Relaxed crystal structures

CaAg2O4 (I41/a), relaxed in HSE06:
{"group": "I4_1/a", "origin": 2, "cell": {"a": 5.965, "c": 9.991}, "sites": [["Ag", "8c", 0, 0, 0], ["Ca", "4b", 0, 0.25, 0.625], ["O", "16f", 0.1492, 0.0407, 0.8242]]}

SrCa4O5 (I4/m), relaxed in HSE06:
{"group": "I4/m", "cell": {"a": 7.7, "c": 4.886}, "sites": [["Sr", "2a", 0, 0, 0], ["Ca", "8h", 0.1978, 0.4001, 0], ["O", "2b", 0, 0, 0.5], ["O", "8h", 0.3092, 0.1052, 0]]}
